Relaxed surfaces of LiInMgBeTe4 (I-4)

Miller indices refer to the conventional cell with roughly a = 6.2 Å, c = 12.2 Å. A slab's termination, or an adsorbate's site, needn't be the most stable one. Unless it was free, the lattice is the bulk crystal's, which may come from another functional.

A (110) slab (3 Be, 3 In, 3 Li, 3 Mg and 12 Te atoms), relaxed in r2SCAN+rVV10 with the first 8 atoms held:
24
Lattice="7.5384 0 0 -2.3582 7.1601 0 0 0 25.6436" pbc="T T F"
Mg 3.769 0 11.645
Te 4.028 2.788 11.589
Be -1.179 3.58 11.645
Te -1.156 6.042 11.701
Te -0.058 2.7 13.653
Li 0 0 13.854
In 2.59 3.58 13.854
Te 2.598 6.37 14.055
Te 3.778 2.464 6.885
Te -0.979 6.451 7.107
Mg 6.02 3.749 7.684
Be 3.506 0.326 7.752
Li 2.709 3.447 9.207
Te 2.526 6.214 9.246
In 7.517 0.01 9.423
Te 0.089 2.79 9.698
Te -0.909 6.348 16.005
Te 3.824 2.457 16.1
Mg -1.134 3.565 16.11
Be 1.438 7.144 16.105
In 7.166 0.316 17.744
Li 2.419 3.662 18.049
Te 2.373 6.374 18.214
Te -0.097 2.86 18.589

A (102) slab (5 Be, 5 In, 5 Li, 5 Mg and 20 Te atoms), relaxed in r2SCAN+rVV10 with the first 8 atoms held:
40
Lattice="6.249 0 0 0 17.476 0 0 0 23.4206" pbc="T T F"
Te 4.584 6.412 11.538
Mg 0 4.169 11.738
Li 0 8.538 11.738
Te 4.868 10.867 11.74
Be 0 12.907 11.738
In 0 17.276 11.738
Te 4.789 14.89 11.792
Te 4.505 1.983 11.883
Te 4.769 1.807 7.076
Te 4.511 10.812 7.054
Te 4.627 15.448 7.16
Te 4.356 6.359 7.398
Li 5.919 13.12 7.508
In 5.872 4.112 7.942
Mg 5.844 8.629 7.914
Be 5.806 17.297 7.911
Li 3.232 1.96 9.409
Mg 3.175 15.134 9.443
Te 1.456 17.391 9.369
Be 3.116 6.418 9.539
In 3.177 10.866 9.466
Te 1.805 4.319 9.604
Te 1.718 8.425 9.632
Te 1.365 12.978 9.665
Te 1.579 12.957 13.647
Mg 3.129 10.649 13.924
Te 1.757 17.389 13.931
Be 3.17 1.983 14.025
Te 1.616 3.926 14
In 3.164 6.225 13.994
Te 1.43 8.478 14.004
Li 3.251 15.118 14.104
Be 5.846 8.473 15.486
In 5.861 12.853 15.545
Mg 5.822 17.334 15.622
Li 5.912 4.055 15.924
Te 4.251 1.95 16.156
Te 4.755 6.535 16.232
Te 4.71 10.449 16.258
Te 4.623 15.011 16.547

A (101) slab (6 Be, 6 In, 6 Li, 6 Mg and 24 Te atoms), relaxed in r2SCAN+rVV10 with the first 22 atoms held:
48
Lattice="7.5384 0 0 -2.3582 11.374 0 0 0 31.0299" pbc="T T F"
Te -0.008 1.521 11.993
Te 2.582 7.208 11.993
Li 4.948 1.18 12.733
Li 0 6.867 12.733
Te 3.746 3.556 13.22
Te -1.202 9.243 13.22
Mg 1.179 2.896 14.124
Mg 3.769 8.583 14.124
Te 0.058 5.323 14.957
Te 2.648 11.01 14.957
In 4.948 4.613 15.515
In 0 10.3 15.515
Te 0.92 1.185 16.325
Te 3.511 6.872 16.325
Be 6.127 0.643 16.906
Be 1.179 6.33 16.906
Te 4.94 2.7 17.557
Te -0.008 8.387 17.557
Li 2.358 2.359 18.297
Li 4.948 8.046 18.297
Te 1.156 4.736 18.784
Te 3.746 10.423 18.784
Li 7.284 0.092 7.433
Te 1.445 8.094 7.495
Te 6.341 2.533 7.557
Mg -0.731 7.546 8.957
Mg 4.167 2.051 9.124
Te 2.65 4.313 9.27
Te 5.234 9.778 9.434
In 2.538 8.98 9.824
In 0.103 3.374 9.882
Te 6.114 5.6 10.769
Te 1.169 11.307 10.755
Be 3.723 5.148 11.31
Be -1.183 10.861 11.363
Mg 6.167 4.019 19.739
Mg 1.213 9.732 19.655
Te 2.375 0.733 20.473
Te 4.919 6.444 20.489
In 7.205 0.196 21.116
In 2.279 5.645 21.181
Be 3.489 2.281 21.898
Be -1.534 7.949 21.933
Te 0.87 8.014 21.878
Te 5.868 2.456 22.055
Te 2.279 3.817 23.181
Te 5.103 9.704 23.212
Li 2.515 9.275 23.53
